Relaxed structures from a DFT study of SiF(CH3)2 adsorbed on Pt(111)

They can include metastable forms and reference structures, such as a clean host or a free molecule. Learned potentials proposed many of the starting structures, and made any amorphous part.

A slab (C2FH6Pt76Si), relaxed in rev-vdW-DF2 with the first 38 atoms held:
86
Lattice="12.1874 0 0 -6.0937 10.5546 0 0 0 25" pbc="T T F"
Pt 0 0 6
Pt 4.811 0.555 6
Pt 9.622 1.111 6
Pt 2.245 1.667 6
Pt 7.056 2.222 6
Pt -0.321 2.777 6
Pt 4.49 3.333 6
Pt 9.301 3.889 6
Pt 1.924 4.444 6
Pt 6.735 5 6
Pt -0.641 5.555 6
Pt 4.169 6.111 6
Pt -3.207 6.666 6
Pt 1.604 7.222 6
Pt 6.414 7.777 6
Pt -0.962 8.333 6
Pt 3.849 8.888 6
Pt -3.528 9.444 6
Pt 1.283 9.999 6
Pt 3.207 0.37 8.283
Pt 8.018 0.926 8.283
Pt 0.641 1.481 8.283
Pt 5.452 2.037 8.283
Pt 10.263 2.592 8.283
Pt 2.886 3.148 8.283
Pt 7.697 3.703 8.283
Pt 0.321 4.259 8.283
Pt 5.132 4.814 8.283
Pt -2.245 5.37 8.283
Pt 2.566 5.925 8.283
Pt 7.377 6.481 8.283
Pt 0 7.036 8.283
Pt 4.811 7.592 8.283
Pt -2.566 8.147 8.283
Pt 2.245 8.703 8.283
Pt -5.132 9.258 8.283
Pt -0.321 9.814 8.283
Pt 4.49 10.369 8.283
Pt 1.608 0.181 10.543
Pt 11.226 1.293 10.54
Pt 8.655 2.403 10.541
Pt 1.291 2.954 10.539
Pt 6.096 3.516 10.543
Pt -1.28 4.071 10.54
Pt 3.534 4.618 10.54
Pt 8.342 5.185 10.541
Pt 0.966 5.735 10.541
Pt 5.777 6.294 10.541
Pt -1.599 6.857 10.542
Pt 3.209 7.402 10.541
Pt -4.16 7.966 10.541
Pt 0.643 8.515 10.542
Pt 5.454 9.071 10.541
Pt 2.881 10.183 10.539
Pt 6.399 0.738 10.568
Pt 3.864 1.835 10.568
Pt -1.913 9.644 10.567
Pt 0.007 0.008 12.834
Pt 9.63 1.119 12.834
Pt 2.248 1.676 12.832
Pt 7.067 2.232 12.835
Pt -0.316 2.786 12.833
Pt 4.498 3.345 12.836
Pt 9.31 3.897 12.834
Pt 1.934 4.45 12.833
Pt 6.743 5.007 12.837
Pt -0.633 5.559 12.834
Pt 4.178 6.119 12.834
Pt -3.2 6.673 12.834
Pt 1.612 7.227 12.834
Pt 6.421 7.785 12.832
Pt -0.955 8.334 12.837
Pt 3.859 8.894 12.833
Pt -3.521 9.446 12.837
Pt 1.296 10.004 12.831
Pt 4.818 0.561 13.024
Si 4.792 0.493 15.366
H 2.644 1.714 15.724
H 1.06 10.31 15.718
H 7.004 1.527 15.843
H 4.041 2.815 15.841
F -1.923 9.617 15.829
C 6.516 0.572 16.09
C 3.677 1.807 16.093
H 6.443 0.484 17.188
H 3.667 1.697 17.19

A slab (C2FH6Pt76Si), relaxed in rev-vdW-DF2 with the first 38 atoms held:
86
Lattice="12.1874 0 0 -6.0937 10.5546 0 0 0 25" pbc="T T F"
Pt 0 0 6
Pt 4.811 0.555 6
Pt 9.622 1.111 6
Pt 2.245 1.667 6
Pt 7.056 2.222 6
Pt -0.321 2.777 6
Pt 4.49 3.333 6
Pt 9.301 3.889 6
Pt 1.924 4.444 6
Pt 6.735 5 6
Pt -0.641 5.555 6
Pt 4.169 6.111 6
Pt -3.207 6.666 6
Pt 1.604 7.222 6
Pt 6.414 7.777 6
Pt -0.962 8.333 6
Pt 3.849 8.888 6
Pt -3.528 9.444 6
Pt 1.283 9.999 6
Pt 3.207 0.37 8.283
Pt 8.018 0.926 8.283
Pt 0.641 1.481 8.283
Pt 5.452 2.037 8.283
Pt 10.263 2.592 8.283
Pt 2.886 3.148 8.283
Pt 7.697 3.703 8.283
Pt 0.321 4.259 8.283
Pt 5.132 4.814 8.283
Pt -2.245 5.37 8.283
Pt 2.566 5.925 8.283
Pt 7.377 6.481 8.283
Pt 0 7.036 8.283
Pt 4.811 7.592 8.283
Pt -2.566 8.147 8.283
Pt 2.245 8.703 8.283
Pt -5.132 9.258 8.283
Pt -0.321 9.814 8.283
Pt 4.49 10.369 8.283
Pt 6.408 0.741 10.541
Pt 11.229 1.294 10.543
Pt 8.66 2.405 10.54
Pt 6.09 3.515 10.54
Pt -1.274 4.065 10.541
Pt 3.53 4.628 10.543
Pt 8.342 5.183 10.54
Pt 0.968 5.73 10.54
Pt 5.777 6.297 10.541
Pt -1.6 6.847 10.541
Pt 3.211 7.406 10.541
Pt -4.165 7.968 10.542
Pt 0.643 8.514 10.541
Pt 5.461 9.077 10.54
Pt -1.922 9.628 10.542
Pt 2.887 10.183 10.541
Pt 1.615 0.201 10.566
Pt 3.834 1.848 10.568
Pt 1.297 2.946 10.569
Pt 0.005 0.005 12.831
Pt 4.822 0.56 12.836
Pt 9.627 1.12 12.835
Pt 7.063 2.229 12.834
Pt -0.319 2.789 12.837
Pt 4.502 3.344 12.831
Pt 9.304 3.898 12.832
Pt 1.929 4.458 12.837
Pt 6.744 5.009 12.834
Pt -0.635 5.563 12.833
Pt 4.178 6.12 12.836
Pt -3.2 6.671 12.835
Pt 1.611 7.232 12.833
Pt 6.422 7.785 12.835
Pt -0.956 8.34 12.835
Pt 3.854 8.897 12.833
Pt -3.52 9.447 12.835
Pt 1.292 10.006 12.833
Pt 2.251 1.677 13.024
Si 2.212 1.744 15.366
H 0.361 0.111 15.737
H 4.371 2.953 15.706
F 1.307 3.016 15.827
H -4.139 9.872 15.845
H 4.587 1.188 15.852
C 1.394 0.23 16.099
C 3.914 2.027 16.089
H 1.369 0.337 17.197
H 3.823 2.11 17.185

A slab (C2FH6Pt76Si), relaxed in rev-vdW-DF2 with the first 38 atoms held:
86
Lattice="12.1874 0 0 -6.0937 10.5546 0 0 0 25" pbc="T T F"
Pt 0 0 6
Pt 4.811 0.555 6
Pt 9.622 1.111 6
Pt 2.245 1.667 6
Pt 7.056 2.222 6
Pt -0.321 2.777 6
Pt 4.49 3.333 6
Pt 9.301 3.889 6
Pt 1.924 4.444 6
Pt 6.735 5 6
Pt -0.641 5.555 6
Pt 4.169 6.111 6
Pt -3.207 6.666 6
Pt 1.604 7.222 6
Pt 6.414 7.777 6
Pt -0.962 8.333 6
Pt 3.849 8.888 6
Pt -3.528 9.444 6
Pt 1.283 9.999 6
Pt 3.207 0.37 8.283
Pt 8.018 0.926 8.283
Pt 0.641 1.481 8.283
Pt 5.452 2.037 8.283
Pt 10.263 2.592 8.283
Pt 2.886 3.148 8.283
Pt 7.697 3.703 8.283
Pt 0.321 4.259 8.283
Pt 5.132 4.814 8.283
Pt -2.245 5.37 8.283
Pt 2.566 5.925 8.283
Pt 7.377 6.481 8.283
Pt 0 7.036 8.283
Pt 4.811 7.592 8.283
Pt -2.566 8.147 8.283
Pt 2.245 8.703 8.283
Pt -5.132 9.258 8.283
Pt -0.321 9.814 8.283
Pt 4.49 10.369 8.283
Pt 1.606 0.182 10.542
Pt 6.418 0.738 10.54
Pt 11.231 1.286 10.539
Pt 3.853 1.851 10.541
Pt 8.664 2.401 10.541
Pt 1.287 2.961 10.54
Pt 6.1 3.523 10.542
Pt -1.28 4.07 10.541
Pt 3.537 4.631 10.54
Pt 8.342 5.183 10.543
Pt 0.965 5.738 10.541
Pt -1.609 6.851 10.541
Pt 3.213 7.404 10.542
Pt 0.643 8.515 10.541
Pt -1.927 9.625 10.54
Pt 2.896 10.175 10.541
Pt 5.786 6.31 10.566
Pt -4.183 7.958 10.568
Pt 5.467 9.055 10.569
Pt 0.004 0.011 12.833
Pt 4.822 0.563 12.834
Pt 9.63 1.118 12.835
Pt 2.254 1.672 12.834
Pt 7.065 2.226 12.834
Pt -0.312 2.786 12.833
Pt 4.498 3.337 12.836
Pt 9.309 3.895 12.832
Pt 1.931 4.45 12.833
Pt 6.741 5.001 12.837
Pt -0.63 5.561 12.832
Pt 4.178 6.111 12.829
Pt -3.193 6.673 12.837
Pt 1.615 7.229 12.833
Pt -0.949 8.34 12.835
Pt 3.857 8.899 12.838
Pt -3.513 9.451 12.833
Pt 1.291 10.007 12.834
Pt 6.425 7.783 13.027
Si 6.49 7.737 15.369
H 4.523 6.239 15.719
H -4.087 9.608 15.737
F 7.57 6.611 15.829
H -5.773 10.182 15.819
H 4.066 7.957 15.867
C 4.848 7.219 16.101
C -5.098 9.355 16.091
H 4.954 7.149 17.197
H -5.072 9.266 17.19
